Relaxed structures from a DFT study of these cases:
- bis(cyclopentadienyl)dihydridomolybdenum adsorbed on a full inhibitor layer of acetic acid (bound by AcOH → C2H3O* + O* + ½ H2; 3.9 per nm²) on bare Mo(110)
- the reaction MoCp2H2 → MoH(C5H5)2* + H* (MoCp2H2 = bis(cyclopentadienyl)dihydridomolybdenum) at a full inhibitor layer of acetic acid (bound by AcOH → C2H3O* + O* + ½ H2; 3.9 per nm²) on bare Mo(110)
- bis(cyclopentadienyl)dihydridomolybdenum adsorbed on a full inhibitor layer of acetic acid (bound by AcOH → C2H3O* + O* + ½ H2; 3.9 per nm²), less one molecule per cell, on bare Mo(110)
- the reaction [O]* + MoCp2H2 → H* + [O]MoH(C5H5)2 (MoCp2H2 = bis(cyclopentadienyl)dihydridomolybdenum) at a full inhibitor layer of acetic acid (bound by AcOH → C2H3O* + O* + ½ H2; 3.9 per nm²), less one molecule per cell, on bare Mo(110)
- the reaction MoCp2H2 → MoH(C5H5)2* + H* (MoCp2H2 = bis(cyclopentadienyl)dihydridomolybdenum) at a full inhibitor layer of acetic acid (bound by AcOH → C2H3O* + O* + ½ H2; 3.9 per nm²), less one molecule per cell, on bare Mo(110)
- the reaction MoCp2H2 → C10H11Mo* + H* (by C-H scission; MoCp2H2 = bis(cyclopentadienyl)dihydridomolybdenum) at a full inhibitor layer of acetic acid (bound by AcOH → C2H3O* + O* + ½ H2; 3.9 per nm²), less one molecule per cell, on bare Mo(110)

They can include metastable forms and reference structures, such as a clean host or a free molecule. Learned potentials proposed many of the starting structures, and made any amorphous part.

A slab (C22H30Mo89O12), relaxed in r2SCAN+rVV10 with the first 44 atoms held:
153
Lattice="12.9631 0 0 -6.1003 11.8623 0 0 0 27.5" pbc="T T F"
Mo 6.482 0 6
Mo 9.15 0.539 6
Mo 11.819 1.078 6
Mo 1.525 1.618 6
Mo 4.194 2.157 6
Mo 6.863 2.696 6
Mo 9.532 3.235 6
Mo -0.762 3.774 6
Mo 1.906 4.314 6
Mo 4.575 4.853 6
Mo 7.244 5.392 6
Mo -3.05 5.931 6
Mo -0.381 6.47 6
Mo 2.288 7.01 6
Mo 4.957 7.549 6
Mo 7.625 8.088 6
Mo -2.669 8.627 6
Mo 0 9.166 6
Mo 2.669 9.706 6
Mo 5.338 10.245 6
Mo -4.957 10.784 6
Mo -2.288 11.323 6
Mo 0 0 8.223
Mo 2.669 0.539 8.223
Mo 5.338 1.078 8.223
Mo 8.007 1.618 8.223
Mo 10.676 2.157 8.223
Mo 0.381 2.696 8.223
Mo 3.05 3.235 8.223
Mo 5.719 3.774 8.223
Mo 8.388 4.314 8.223
Mo -1.906 4.853 8.223
Mo 0.763 5.392 8.223
Mo 3.431 5.931 8.223
Mo 6.1 6.47 8.223
Mo 8.769 7.01 8.223
Mo -1.525 7.549 8.223
Mo 1.144 8.088 8.223
Mo 3.813 8.627 8.223
Mo 6.482 9.166 8.223
Mo -3.813 9.706 8.223
Mo -1.144 10.245 8.223
Mo 1.525 10.784 8.223
Mo 4.194 11.323 8.223
Mo 6.872 2.7 10.427
Mo -0.754 3.761 10.45
Mo 4.61 4.863 10.441
Mo 7.255 5.412 10.446
Mo 9.906 5.928 10.433
Mo 2.301 7.017 10.384
Mo 0.001 9.172 10.389
Mo 5.314 10.256 10.44
Mo 0.388 11.845 10.431
Mo 9.149 0.558 10.475
Mo 11.824 1.071 10.457
Mo 1.546 1.628 10.467
Mo 4.21 2.167 10.482
Mo 9.517 3.253 10.498
Mo 1.917 4.31 10.47
Mo -0.387 6.476 10.454
Mo 4.962 7.561 10.496
Mo 7.631 8.105 10.464
Mo -2.655 8.648 10.522
Mo 2.68 9.715 10.464
Mo -4.943 10.786 10.462
Mo -2.295 11.326 10.499
Mo 0.776 5.436 12.532
Mo -0.025 0.137 12.556
Mo 5.354 1.103 12.605
Mo -1.553 7.574 12.646
Mo 1.183 8.099 12.589
Mo 3.883 8.622 12.631
Mo 1.462 10.757 12.618
Mo 2.666 0.568 12.705
Mo 7.981 1.576 12.674
Mo 10.683 2.184 12.664
Mo 0.265 2.779 12.71
Mo 3.122 3.27 12.682
Mo 5.776 3.876 12.666
Mo 8.409 4.246 12.675
Mo -1.8 4.915 12.666
Mo 3.383 5.933 12.667
Mo 6.061 6.445 12.733
Mo 8.784 7.023 12.684
Mo 6.503 9.271 12.652
Mo 4.193 11.314 12.743
Mo -3.891 9.778 12.787
Mo -1.153 10.25 12.768
O 1.785 6.617 13.821
O 8.675 0.037 13.855
O 9.14 2.75 13.861
O -0.237 4.365 13.907
O 4.902 9.777 13.881
O 4.516 7.036 13.986
H 3.378 4.556 14.079
O 9.48 5.485 14.09
O 7.325 7.626 14.096
O -0.289 8.622 14.129
O 11.507 0.539 14.196
C 4.154 1.606 14.208
C -2.433 6.408 14.227
C 0.68 9.622 14.236
C -0.555 1.572 14.251
C 7.827 8.942 14.31
O 2.878 1.984 14.37
O -3.527 11.163 14.391
C -2.415 10.416 14.476
H 5.47 3.812 14.564
H 7.28 5.524 14.983
Mo 4.648 5.288 15.138
H 5.888 0.846 15.266
C 4.924 1.323 15.474
H 1.645 4.911 15.563
C 1.179 9.806 15.644
H 2.235 10.079 15.635
C -0.147 1.874 15.661
H 0.637 2.628 15.695
C -1.985 6.415 15.658
C 7.494 9.406 15.695
H 7.329 3.018 15.816
H -1.164 7.112 15.815
H -5.294 10.476 15.784
H -1.648 5.407 15.922
H -2.73 8.867 15.922
H 6.44 9.197 15.904
C -2.253 9.845 15.86
H 5.127 2.246 16.022
C 6.893 5.23 15.952
H 4.332 0.648 16.098
H 0.215 0.962 16.146
H 2.623 7.329 16.055
H -1.214 9.711 16.138
H -1.017 2.241 16.216
C 2.525 5.121 16.153
H 1.038 8.89 16.224
H 0.649 10.618 16.153
H -2.827 6.658 16.316
C 7.309 3.909 16.428
C 3.023 6.408 16.448
H 8.102 8.893 16.446
H -2.744 10.502 16.581
H 3.247 3.093 16.713
C 3.387 4.161 16.756
H 7.034 7.198 17.033
C 7.186 6.132 17.059
C 4.206 6.267 17.203
C 4.432 4.861 17.399
H 4.816 7.062 17.594
C 7.74 4.017 17.718
H 5.263 4.429 17.935
C 7.654 5.403 18.116
H 8.107 3.21 18.339
H 7.93 5.793 19.088

A slab (C22H30Mo89O12), relaxed in r2SCAN+rVV10 with the first 44 atoms held:
153
Lattice="12.9631 0 0 -6.1003 11.8623 0 0 0 27.5" pbc="T T F"
Mo 6.482 0 6
Mo 9.15 0.539 6
Mo 11.819 1.078 6
Mo 1.525 1.618 6
Mo 4.194 2.157 6
Mo 6.863 2.696 6
Mo 9.532 3.235 6
Mo -0.762 3.774 6
Mo 1.906 4.314 6
Mo 4.575 4.853 6
Mo 7.244 5.392 6
Mo -3.05 5.931 6
Mo -0.381 6.47 6
Mo 2.288 7.01 6
Mo 4.957 7.549 6
Mo 7.625 8.088 6
Mo -2.669 8.627 6
Mo 0 9.166 6
Mo 2.669 9.706 6
Mo 5.338 10.245 6
Mo -4.957 10.784 6
Mo -2.288 11.323 6
Mo 0 0 8.223
Mo 2.669 0.539 8.223
Mo 5.338 1.078 8.223
Mo 8.007 1.618 8.223
Mo 10.676 2.157 8.223
Mo 0.381 2.696 8.223
Mo 3.05 3.235 8.223
Mo 5.719 3.774 8.223
Mo 8.388 4.314 8.223
Mo -1.906 4.853 8.223
Mo 0.763 5.392 8.223
Mo 3.431 5.931 8.223
Mo 6.1 6.47 8.223
Mo 8.769 7.01 8.223
Mo -1.525 7.549 8.223
Mo 1.144 8.088 8.223
Mo 3.813 8.627 8.223
Mo 6.482 9.166 8.223
Mo -3.813 9.706 8.223
Mo -1.144 10.245 8.223
Mo 1.525 10.784 8.223
Mo 4.194 11.323 8.223
Mo 6.871 2.699 10.424
Mo -0.755 3.761 10.449
Mo 4.608 4.862 10.445
Mo 9.905 5.928 10.434
Mo 2.301 7.019 10.385
Mo 0.001 9.173 10.391
Mo 5.315 10.255 10.44
Mo 0.396 11.838 10.416
Mo 9.15 0.556 10.475
Mo 11.826 1.072 10.462
Mo 1.548 1.63 10.46
Mo 4.21 2.173 10.481
Mo 9.517 3.251 10.502
Mo 1.913 4.317 10.465
Mo 7.255 5.409 10.45
Mo -0.389 6.479 10.455
Mo 4.965 7.558 10.498
Mo 7.632 8.104 10.461
Mo -2.653 8.649 10.52
Mo 2.685 9.712 10.463
Mo -4.94 10.788 10.463
Mo -2.292 11.332 10.507
Mo 0.772 5.442 12.533
Mo -0.01 0.145 12.556
Mo 5.358 1.122 12.598
Mo -1.555 7.584 12.649
Mo 1.184 8.098 12.591
Mo 3.889 8.62 12.633
Mo 1.466 10.751 12.619
Mo 2.665 0.599 12.708
Mo 7.97 1.569 12.683
Mo 10.681 2.185 12.673
Mo 0.27 2.788 12.705
Mo 3.105 3.258 12.658
Mo 5.787 3.862 12.684
Mo 8.399 4.241 12.676
Mo -1.805 4.918 12.664
Mo 3.382 5.936 12.666
Mo 6.061 6.445 12.732
Mo 8.787 7.025 12.684
Mo 6.514 9.266 12.651
Mo 4.201 11.307 12.74
Mo -3.886 9.78 12.784
Mo -1.144 10.265 12.766
O 1.786 6.617 13.826
O 8.684 0.03 13.852
O 9.135 2.745 13.864
O -0.238 4.369 13.905
O 4.914 9.778 13.879
O 4.519 7.038 13.986
H 3.402 4.551 14.059
O 9.478 5.485 14.085
O 7.325 7.633 14.095
O -0.289 8.623 14.131
O 11.496 0.56 14.189
C -0.545 1.575 14.247
C -2.431 6.404 14.225
C 0.682 9.619 14.239
C 4.291 1.547 14.31
C 7.837 8.943 14.311
O 3.021 1.965 14.374
O -3.53 11.174 14.382
C -2.414 10.431 14.471
H 5.451 3.792 14.578
H 7.276 5.543 14.988
Mo 4.654 5.287 15.137
H 5.83 0.664 15.527
C 4.93 1.27 15.641
H 1.654 4.892 15.554
C 1.193 9.786 15.644
H 2.247 10.066 15.629
C -0.128 1.871 15.655
H 0.724 2.55 15.68
C -1.985 6.411 15.657
C 7.512 9.404 15.699
H 7.348 3.031 15.806
H -1.16 7.103 15.813
H -5.263 10.471 15.795
H -1.657 5.401 15.924
H -2.704 8.875 15.915
H 6.456 9.204 15.909
C -2.249 9.864 15.856
C 6.897 5.238 15.956
H 5.218 2.206 16.128
C 2.533 5.102 16.147
H 2.621 7.312 16.066
H -1.208 9.752 16.139
H 0.141 0.941 16.166
H -0.964 2.333 16.192
H 1.063 8.859 16.209
H 0.664 10.584 16.174
H 4.215 0.748 16.285
H -2.826 6.663 16.313
C 7.325 3.918 16.423
H 8.116 8.878 16.444
C 3.025 6.391 16.452
H -2.755 10.511 16.575
H 3.269 3.074 16.684
C 3.399 4.142 16.742
H 7.02 7.2 17.049
C 7.182 6.135 17.067
C 4.206 6.248 17.211
C 4.439 4.843 17.393
H 4.811 7.044 17.611
C 7.75 4.021 17.716
H 5.272 4.41 17.926
C 7.655 5.404 18.122
H 8.123 3.213 18.332
H 7.925 5.79 19.097

A slab (C22H30Mo89O12), relaxed in r2SCAN+rVV10 with the first 44 atoms held:
153
Lattice="12.9631 0 0 -6.1003 11.8623 0 0 0 27.5" pbc="T T F"
Mo 6.482 0 6
Mo 9.15 0.539 6
Mo 11.819 1.078 6
Mo 1.525 1.618 6
Mo 4.194 2.157 6
Mo 6.863 2.696 6
Mo 9.532 3.235 6
Mo -0.762 3.774 6
Mo 1.906 4.314 6
Mo 4.575 4.853 6
Mo 7.244 5.392 6
Mo -3.05 5.931 6
Mo -0.381 6.47 6
Mo 2.288 7.01 6
Mo 4.957 7.549 6
Mo 7.625 8.088 6
Mo -2.669 8.627 6
Mo 0 9.166 6
Mo 2.669 9.706 6
Mo 5.338 10.245 6
Mo -4.957 10.784 6
Mo -2.288 11.323 6
Mo 0 0 8.223
Mo 2.669 0.539 8.223
Mo 5.338 1.078 8.223
Mo 8.007 1.618 8.223
Mo 10.676 2.157 8.223
Mo 0.381 2.696 8.223
Mo 3.05 3.235 8.223
Mo 5.719 3.774 8.223
Mo 8.388 4.314 8.223
Mo -1.906 4.853 8.223
Mo 0.763 5.392 8.223
Mo 3.431 5.931 8.223
Mo 6.1 6.47 8.223
Mo 8.769 7.01 8.223
Mo -1.525 7.549 8.223
Mo 1.144 8.088 8.223
Mo 3.813 8.627 8.223
Mo 6.482 9.166 8.223
Mo -3.813 9.706 8.223
Mo -1.144 10.245 8.223
Mo 1.525 10.784 8.223
Mo 4.194 11.323 8.223
Mo 6.874 2.708 10.438
Mo 4.606 4.857 10.444
Mo 9.906 5.927 10.433
Mo -0.385 6.479 10.449
Mo 2.306 7.015 10.387
Mo 0.001 9.173 10.389
Mo 5.314 10.255 10.443
Mo 0.38 11.849 10.432
Mo 9.152 0.56 10.478
Mo 11.827 1.068 10.464
Mo 1.541 1.628 10.473
Mo 4.2 2.171 10.488
Mo 9.534 3.242 10.467
Mo -0.753 3.761 10.455
Mo 1.922 4.309 10.469
Mo 7.26 5.408 10.452
Mo 4.965 7.56 10.494
Mo 7.633 8.107 10.465
Mo -2.654 8.653 10.521
Mo 2.679 9.713 10.459
Mo -4.945 10.788 10.461
Mo -2.294 11.329 10.498
Mo 0.774 5.43 12.521
Mo -0.033 0.137 12.575
Mo 5.365 1.098 12.607
Mo 1.183 8.106 12.579
Mo 3.895 8.617 12.63
Mo 1.456 10.759 12.616
Mo 2.663 0.561 12.709
Mo 7.986 1.579 12.664
Mo 10.686 2.212 12.684
Mo 0.296 2.785 12.701
Mo 3.156 3.314 12.749
Mo 5.721 3.876 12.676
Mo 8.504 4.23 12.655
Mo -1.811 4.938 12.665
Mo 3.365 5.922 12.663
Mo 6.026 6.462 12.735
Mo 8.806 7.049 12.673
Mo -1.543 7.58 12.652
Mo 6.51 9.285 12.655
Mo 4.174 11.295 12.732
Mo -3.894 9.79 12.788
Mo -1.159 10.249 12.766
H 6.993 4.813 13.631
O 8.673 0.027 13.848
O 1.771 6.616 13.801
O 9.124 2.715 13.892
O -0.244 4.36 13.895
O 4.906 9.781 13.883
O 4.479 7.033 14.02
O 11.422 0.625 14.137
O 9.486 5.511 14.109
O 7.324 7.6 14.066
O -0.28 8.62 14.132
C -0.538 1.574 14.239
C 4.126 1.61 14.178
C -2.428 6.432 14.241
C 0.688 9.619 14.234
C 7.838 8.907 14.309
O 2.846 1.966 14.372
O -3.526 11.158 14.404
C -2.409 10.418 14.481
H 5.362 3.784 14.571
H 5.906 0.814 15.131
Mo 4.546 5.261 15.084
H 7.145 5.911 15.249
H 1.541 4.579 15.283
C 4.958 1.297 15.401
C 1.195 9.802 15.64
H 2.252 10.067 15.625
C -0.177 1.84 15.667
H 0.755 2.398 15.743
H 7.376 3.286 15.694
C -1.985 6.447 15.674
C 7.535 9.303 15.721
H -1.172 7.151 15.836
C 2.381 4.829 15.913
H -1.64 5.441 15.936
H -2.756 8.895 15.947
H 6.462 9.181 15.904
C -2.239 9.851 15.866
H -5.149 10.339 15.897
H 4.401 0.607 16.04
H 5.21 2.201 15.959
H 2.293 7.044 15.961
H -0.976 2.424 16.14
C 6.709 5.409 16.103
H -1.201 9.679 16.125
H -0.073 0.894 16.209
H 1.052 8.888 16.223
H 0.672 10.618 16.15
C 2.747 6.137 16.322
H -2.831 6.681 16.331
C 7.224 4.072 16.42
H 8.068 8.661 16.431
H 3.224 2.85 16.454
C 3.268 3.92 16.548
H -2.69 10.531 16.593
C 3.865 6.046 17.175
C 4.196 4.66 17.309
C 6.827 6.152 17.354
H 6.589 7.199 17.472
C 7.533 4.017 17.749
H 4.372 6.865 17.654
H 5.022 4.264 17.879
H 7.925 3.158 18.277
C 7.289 5.316 18.332
H 7.463 5.58 19.368

A slab (C22H30Mo89O12), relaxed in r2SCAN+rVV10 with the first 44 atoms held:
153
Lattice="12.9631 0 0 -6.1003 11.8623 0 0 0 27.5" pbc="T T F"
Mo 6.482 0 6
Mo 9.15 0.539 6
Mo 11.819 1.078 6
Mo 1.525 1.618 6
Mo 4.194 2.157 6
Mo 6.863 2.696 6
Mo 9.532 3.235 6
Mo -0.762 3.774 6
Mo 1.906 4.314 6
Mo 4.575 4.853 6
Mo 7.244 5.392 6
Mo -3.05 5.931 6
Mo -0.381 6.47 6
Mo 2.288 7.01 6
Mo 4.957 7.549 6
Mo 7.625 8.088 6
Mo -2.669 8.627 6
Mo 0 9.166 6
Mo 2.669 9.706 6
Mo 5.338 10.245 6
Mo -4.957 10.784 6
Mo -2.288 11.323 6
Mo 0 0 8.223
Mo 2.669 0.539 8.223
Mo 5.338 1.078 8.223
Mo 8.007 1.618 8.223
Mo 10.676 2.157 8.223
Mo 0.381 2.696 8.223
Mo 3.05 3.235 8.223
Mo 5.719 3.774 8.223
Mo 8.388 4.314 8.223
Mo -1.906 4.853 8.223
Mo 0.763 5.392 8.223
Mo 3.431 5.931 8.223
Mo 6.1 6.47 8.223
Mo 8.769 7.01 8.223
Mo -1.525 7.549 8.223
Mo 1.144 8.088 8.223
Mo 3.813 8.627 8.223
Mo 6.482 9.166 8.223
Mo -3.813 9.706 8.223
Mo -1.144 10.245 8.223
Mo 1.525 10.784 8.223
Mo 4.194 11.323 8.223
Mo 6.871 2.705 10.438
Mo 4.611 4.866 10.444
Mo 9.905 5.928 10.43
Mo 2.304 7.015 10.388
Mo 0 9.173 10.392
Mo 5.319 10.253 10.434
Mo 0.389 11.84 10.427
Mo 9.157 0.553 10.464
Mo 11.828 1.072 10.462
Mo 1.544 1.628 10.464
Mo 4.204 2.174 10.496
Mo 9.52 3.249 10.488
Mo -0.754 3.76 10.454
Mo 1.92 4.315 10.468
Mo 7.256 5.406 10.46
Mo -0.39 6.478 10.453
Mo 4.966 7.56 10.493
Mo 7.636 8.106 10.461
Mo -2.656 8.649 10.515
Mo 2.684 9.715 10.461
Mo -4.942 10.79 10.463
Mo -2.294 11.332 10.504
Mo 0.778 5.443 12.525
Mo -0.023 0.145 12.561
Mo 5.338 1.122 12.625
Mo -1.56 7.582 12.647
Mo 1.18 8.104 12.582
Mo 3.889 8.621 12.624
Mo 6.503 9.282 12.645
Mo 1.467 10.756 12.617
Mo 2.676 0.584 12.715
Mo 8.014 1.568 12.668
Mo 10.684 2.197 12.677
Mo 0.284 2.793 12.703
Mo 3.132 3.296 12.685
Mo 5.749 3.882 12.731
Mo 8.454 4.265 12.658
Mo -1.797 4.911 12.671
Mo 3.38 5.929 12.664
Mo 6.056 6.452 12.729
Mo 8.784 7.025 12.68
Mo 4.177 11.323 12.737
Mo -3.889 9.784 12.782
Mo -1.148 10.256 12.769
H 6.503 2.216 13.668
O 1.786 6.616 13.808
O 8.686 0 13.876
O 9.135 2.756 13.875
O -0.229 4.372 13.904
O 4.902 9.789 13.868
O 4.52 7.039 13.995
O 9.475 5.495 14.101
O 7.325 7.63 14.078
O -0.289 8.619 14.123
O 11.474 0.586 14.171
C -0.548 1.586 14.246
C -2.432 6.41 14.23
C 0.682 9.615 14.236
C 4.187 1.5 14.309
C 7.824 8.947 14.302
O 2.939 1.973 14.367
O -3.533 11.158 14.392
C -2.421 10.405 14.474
H 5.477 3.79 14.596
Mo 4.633 5.261 15.068
H 7.238 5.694 15.07
H 1.615 4.684 15.303
H 5.635 0.483 15.531
C 4.828 1.206 15.638
C 1.192 9.775 15.643
H 2.236 10.087 15.628
C -0.151 1.866 15.663
H 0.701 2.541 15.712
C -1.984 6.425 15.661
C 7.494 9.388 15.695
H 7.397 3.161 15.801
H -1.167 7.125 15.817
H -5.233 10.441 15.824
C 2.465 4.912 15.927
H -1.644 5.418 15.928
H -2.808 8.888 15.934
H 6.426 9.232 15.881
C -2.262 9.828 15.855
C 6.814 5.336 16.001
H 2.447 7.129 15.967
H 5.253 2.124 16.057
H -1.229 9.62 16.105
H 0.106 0.929 16.167
H -0.994 2.324 16.192
H 1.092 8.835 16.193
H 0.639 10.546 16.189
H 4.079 0.817 16.334
C 2.872 6.209 16.33
H -2.827 6.668 16.318
C 7.28 4.021 16.446
H 8.056 8.809 16.435
H 3.251 2.911 16.462
C 3.334 3.978 16.55
H -2.685 10.518 16.588
C 3.993 6.087 17.174
C 6.974 6.198 17.162
H 6.76 7.255 17.175
C 4.288 4.695 17.306
H 4.533 6.893 17.64
C 7.609 4.091 17.771
H 5.107 4.277 17.872
C 7.412 5.448 18.22
H 7.981 3.279 18.38
H 7.59 5.805 19.226

A slab (C12H18Mo88O12), relaxed in r2SCAN+rVV10 with the first 44 atoms held:
130
Lattice="12.9631 0 0 -6.1003 11.8623 0 0 0 25" pbc="T T F"
Mo 6.482 0 6
Mo 9.15 0.539 6
Mo 11.819 1.078 6
Mo 1.525 1.618 6
Mo 4.194 2.157 6
Mo 6.863 2.696 6
Mo 9.532 3.235 6
Mo -0.762 3.774 6
Mo 1.906 4.314 6
Mo 4.575 4.853 6
Mo 7.244 5.392 6
Mo -3.05 5.931 6
Mo -0.381 6.47 6
Mo 2.288 7.01 6
Mo 4.957 7.549 6
Mo 7.625 8.088 6
Mo -2.669 8.627 6
Mo 0 9.166 6
Mo 2.669 9.706 6
Mo 5.338 10.245 6
Mo -4.957 10.784 6
Mo -2.288 11.323 6
Mo 0 0 8.223
Mo 2.669 0.539 8.223
Mo 5.338 1.078 8.223
Mo 8.007 1.618 8.223
Mo 10.676 2.157 8.223
Mo 0.381 2.696 8.223
Mo 3.05 3.235 8.223
Mo 5.719 3.774 8.223
Mo 8.388 4.314 8.223
Mo -1.906 4.853 8.223
Mo 0.763 5.392 8.223
Mo 3.431 5.931 8.223
Mo 6.1 6.47 8.223
Mo 8.769 7.01 8.223
Mo -1.525 7.549 8.223
Mo 1.144 8.088 8.223
Mo 3.813 8.627 8.223
Mo 6.482 9.166 8.223
Mo -3.813 9.706 8.223
Mo -1.144 10.245 8.223
Mo 1.525 10.784 8.223
Mo 4.194 11.323 8.223
Mo 6.86 2.709 10.443
Mo 1.894 4.322 10.438
Mo 4.606 4.857 10.431
Mo 7.266 5.416 10.446
Mo 9.907 5.937 10.44
Mo 2.319 7.002 10.422
Mo 0.02 9.163 10.401
Mo 5.317 10.261 10.445
Mo 0.381 11.837 10.435
Mo 9.145 0.56 10.476
Mo 11.826 1.078 10.469
Mo 1.537 1.63 10.452
Mo 4.186 2.173 10.456
Mo 9.518 3.251 10.509
Mo -0.761 3.766 10.456
Mo -0.385 6.48 10.468
Mo 4.986 7.554 10.5
Mo 7.64 8.111 10.463
Mo -2.646 8.653 10.522
Mo 2.684 9.713 10.455
Mo -4.936 10.786 10.455
Mo -2.294 11.333 10.512
Mo 0.024 0.143 12.549
Mo 5.423 1.105 12.648
Mo 3.108 3.288 12.606
Mo 5.745 3.814 12.587
Mo 0.79 5.43 12.554
Mo -1.537 7.593 12.649
Mo 1.195 8.09 12.613
Mo 3.873 8.645 12.629
Mo 1.475 10.731 12.635
Mo 2.677 0.614 12.676
Mo 7.965 1.561 12.697
Mo 10.677 2.197 12.681
Mo 0.255 2.811 12.716
Mo 8.418 4.249 12.67
Mo -1.817 4.933 12.677
Mo 3.395 5.915 12.656
Mo 6.062 6.444 12.686
Mo 8.805 7.039 12.679
Mo 6.534 9.272 12.665
Mo 4.213 11.31 12.741
Mo -3.891 9.797 12.82
Mo -1.167 10.312 12.782
O 1.85 6.56 13.841
O 4.515 7.098 13.822
O 8.708 0.019 13.852
O 9.112 2.743 13.88
O -0.265 4.379 13.915
O 4.949 9.783 13.873
C 4.658 2.434 14.145
O 9.457 5.506 14.113
O 7.306 7.593 14.076
O -0.296 8.621 14.15
O 11.542 0.555 14.184
C -0.502 1.567 14.247
O 3.324 2.004 14.237
C -2.47 6.448 14.225
C 7.879 8.87 14.337
C 0.687 9.602 14.253
O -3.594 11.269 14.378
C -2.382 10.698 14.476
H 6.044 3.649 15.285
C 5.139 3.047 15.434
C -0.028 1.827 15.643
C 1.258 9.702 15.638
H 2.191 10.263 15.615
H 0.787 2.551 15.655
C -2.07 6.585 15.662
H -1.173 7.189 15.766
C 7.602 9.244 15.76
H 4.364 3.68 15.877
H -5.122 10.291 15.935
C -2.049 10.393 15.909
H 1.45 8.695 16.023
H 6.543 9.075 15.978
H -1.413 9.519 16.008
H 0.319 0.892 16.096
H 5.405 2.256 16.146
H -1.878 5.589 16.076
H -0.857 2.217 16.242
H -2.884 7.041 16.236
H 0.578 10.21 16.326
H -1.527 11.253 16.342
H 8.188 8.624 16.448
H -2.967 10.245 16.478

A slab (C22H30Mo89O12, net moment 0.9 μB), relaxed in r2SCAN+rVV10 with the first 44 atoms held:
153
Lattice="12.9631 0 0 -6.1003 11.8623 0 0 0 27.5" pbc="T T F"
Mo 6.482 0 6
Mo 9.15 0.539 6
Mo 11.819 1.078 6
Mo 1.525 1.618 6
Mo 4.194 2.157 6
Mo 6.863 2.696 6
Mo 9.532 3.235 6
Mo -0.762 3.774 6
Mo 1.906 4.314 6
Mo 4.575 4.853 6
Mo 7.244 5.392 6
Mo -3.05 5.931 6
Mo -0.381 6.47 6
Mo 2.288 7.01 6
Mo 4.957 7.549 6
Mo 7.625 8.088 6
Mo -2.669 8.627 6
Mo 0 9.166 6
Mo 2.669 9.706 6
Mo 5.338 10.245 6
Mo -4.957 10.784 6
Mo -2.288 11.323 6
Mo 0 0 8.223
Mo 2.669 0.539 8.223
Mo 5.338 1.078 8.223
Mo 8.007 1.618 8.223
Mo 10.676 2.157 8.223
Mo 0.381 2.696 8.223
Mo 3.05 3.235 8.223
Mo 5.719 3.774 8.223
Mo 8.388 4.314 8.223
Mo -1.906 4.853 8.223
Mo 0.763 5.392 8.223
Mo 3.431 5.931 8.223
Mo 6.1 6.47 8.223
Mo 8.769 7.01 8.223
Mo -1.525 7.549 8.223
Mo 1.144 8.088 8.223
Mo 3.813 8.627 8.223
Mo 6.482 9.166 8.223
Mo -3.813 9.706 8.223
Mo -1.144 10.245 8.223
Mo 1.525 10.784 8.223
Mo 4.194 11.323 8.223
Mo 6.875 2.703 10.435
Mo 4.615 4.867 10.445
Mo 9.906 5.93 10.431
Mo 2.304 7.014 10.388
Mo 0.001 9.172 10.394
Mo 5.319 10.254 10.436
Mo 0.389 11.841 10.429
Mo 9.155 0.552 10.463
Mo 11.826 1.072 10.461
Mo 1.541 1.628 10.461
Mo 4.204 2.172 10.487
Mo 9.52 3.25 10.487
Mo -0.757 3.762 10.454
Mo 1.919 4.313 10.463
Mo 7.259 5.409 10.461
Mo -0.388 6.48 10.455
Mo 4.964 7.561 10.491
Mo 7.635 8.105 10.465
Mo -2.655 8.649 10.517
Mo 2.683 9.714 10.462
Mo -4.941 10.791 10.466
Mo -2.294 11.331 10.505
Mo 0.784 5.442 12.528
Mo -0.025 0.145 12.56
Mo 5.335 1.132 12.627
Mo 3.107 3.296 12.638
Mo -1.557 7.584 12.648
Mo 1.187 8.101 12.592
Mo 3.888 8.618 12.621
Mo 6.502 9.283 12.648
Mo 1.467 10.754 12.618
Mo 2.68 0.591 12.715
Mo 8.015 1.569 12.669
Mo 10.678 2.195 12.674
Mo 0.271 2.793 12.707
Mo 5.75 3.889 12.717
Mo 8.453 4.269 12.658
Mo -1.795 4.914 12.671
Mo 3.388 5.917 12.668
Mo 6.057 6.454 12.743
Mo 8.792 7.028 12.684
Mo 4.175 11.327 12.737
Mo -3.892 9.789 12.787
Mo -1.152 10.26 12.771
H 6.499 2.238 13.665
O 1.795 6.607 13.819
O 8.683 -0.001 13.879
O 9.133 2.759 13.876
O -0.228 4.376 13.906
O 4.898 9.789 13.867
O 4.499 7.052 13.998
O 9.482 5.49 14.101
O 7.333 7.616 14.091
O -0.293 8.619 14.127
O 11.477 0.579 14.176
C -0.55 1.584 14.249
C -2.434 6.415 14.232
C 0.678 9.617 14.237
C 4.182 1.532 14.309
C 7.818 8.942 14.305
O 2.942 2.029 14.361
O -3.537 11.173 14.394
C -2.425 10.418 14.476
H 5.349 3.832 14.594
H 7.326 5.64 15.121
Mo 4.735 5.382 15.167
H 1.733 4.77 15.344
H 5.601 0.487 15.537
C 4.808 1.226 15.641
C 1.185 9.782 15.645
H 2.232 10.085 15.632
C -0.146 1.866 15.663
H 0.695 2.556 15.706
C -1.991 6.435 15.664
C 7.492 9.38 15.7
H 7.379 3.089 15.816
H -1.176 7.137 15.821
H -5.246 10.436 15.829
H -1.65 5.43 15.935
H -2.81 8.903 15.938
H 6.426 9.213 15.893
C -2.264 9.843 15.858
C 2.563 5.005 15.99
C 6.894 5.283 16.049
H 2.535 7.224 16.019
H 5.249 2.133 16.064
H -1.23 9.635 16.106
H 0.132 0.932 16.162
H -0.992 2.307 16.201
H 1.074 8.847 16.201
H 0.638 10.562 16.184
H 4.047 0.849 16.331
H -2.836 6.678 16.318
C 2.959 6.308 16.394
H 8.064 8.808 16.437
H 3.359 3.011 16.542
C 7.302 3.943 16.474
C 3.426 4.079 16.635
H -2.685 10.535 16.59
C 7.101 6.125 17.222
C 4.058 6.19 17.272
H 6.933 7.191 17.25
C 4.353 4.803 17.418
H 4.59 6.999 17.745
C 7.647 3.984 17.796
H 5.161 4.388 18
C 7.519 5.343 18.263
H 7.986 3.148 18.393
H 7.728 5.679 19.271
